Relaxed surfaces of Hf4BN2 (C2/m)

Miller indices refer to the conventional cell with roughly a = 10.8 Å, b = 3.3 Å, c = 5.6 Å, beta = 100.0°. A slab's termination, or an adsorbate's site, needn't be the most stable one. Unless it was free, the lattice is the bulk crystal's, which may come from another functional.

A (31-1) slab (4 B, 16 Hf and 8 N atoms), relaxed in r2SCAN:
28
Lattice="6.4602 0 0 -3.1623 6.5759 0 0 0 22.0697" pbc="T T F"
B -1.584 4.942 7.392
N 1.638 1.656 7.529
Hf 3.201 0.094 7.627
N 4.872 1.685 7.551
Hf 0.076 0.123 7.68
Hf -0.009 3.195 7.707
Hf 3.304 3.249 7.713
B 3.242 0.004 9.848
Hf 1.645 1.698 9.891
Hf 4.859 1.681 9.913
N 0.039 3.313 9.885
N 3.294 3.273 9.872
Hf -1.537 4.904 9.871
Hf 1.642 4.858 9.94
Hf 3.325 3.341 12.13
B 4.888 1.619 12.221
Hf 0.044 3.295 12.198
N -1.531 4.886 12.185
N 1.673 4.926 12.198
Hf 0.108 6.517 12.156
Hf 3.322 6.501 12.179
Hf 1.593 1.5 14.39
Hf 4.929 1.529 14.443
Hf 1.663 4.95 14.357
Hf -1.484 5.004 14.362
N -3.131 6.543 14.541
N 0.095 6.514 14.519
B 0.091 3.257 14.677

A (31-1) slab with S added as an adsorbate (4 B, 16 Hf, 8 N and 1 S atoms), relaxed in r2SCAN with the first 14 atoms held:
29
Lattice="6.4602 0 0 -3.1623 6.5759 0 0 0 22.0697" pbc="T T F"
B -1.584 4.942 6.142
N 1.638 1.656 6.279
N 4.872 1.685 6.301
Hf 0.076 0.123 6.43
Hf 3.201 0.094 6.377
Hf -0.009 3.195 6.457
Hf 3.304 3.249 6.463
B 3.242 0.004 8.598
Hf 1.645 1.698 8.641
N 0.039 3.313 8.635
N 3.294 3.273 8.622
Hf -1.537 4.904 8.621
Hf 4.859 1.681 8.663
Hf 1.642 4.858 8.69
Hf 3.322 3.322 10.843
Hf 0.046 3.287 10.94
Hf 0.11 6.53 10.903
Hf 3.33 6.504 10.917
B 4.887 1.622 10.978
N -1.54 4.877 10.955
N 1.688 4.925 10.959
Hf 1.613 1.494 13.14
Hf -1.446 4.997 13.119
Hf 1.651 4.967 13.109
Hf 4.972 1.516 13.197
B 0.108 3.252 13.334
N 0.11 6.485 13.263
N -3.11 6.552 13.274
S 3.316 3.274 14.069
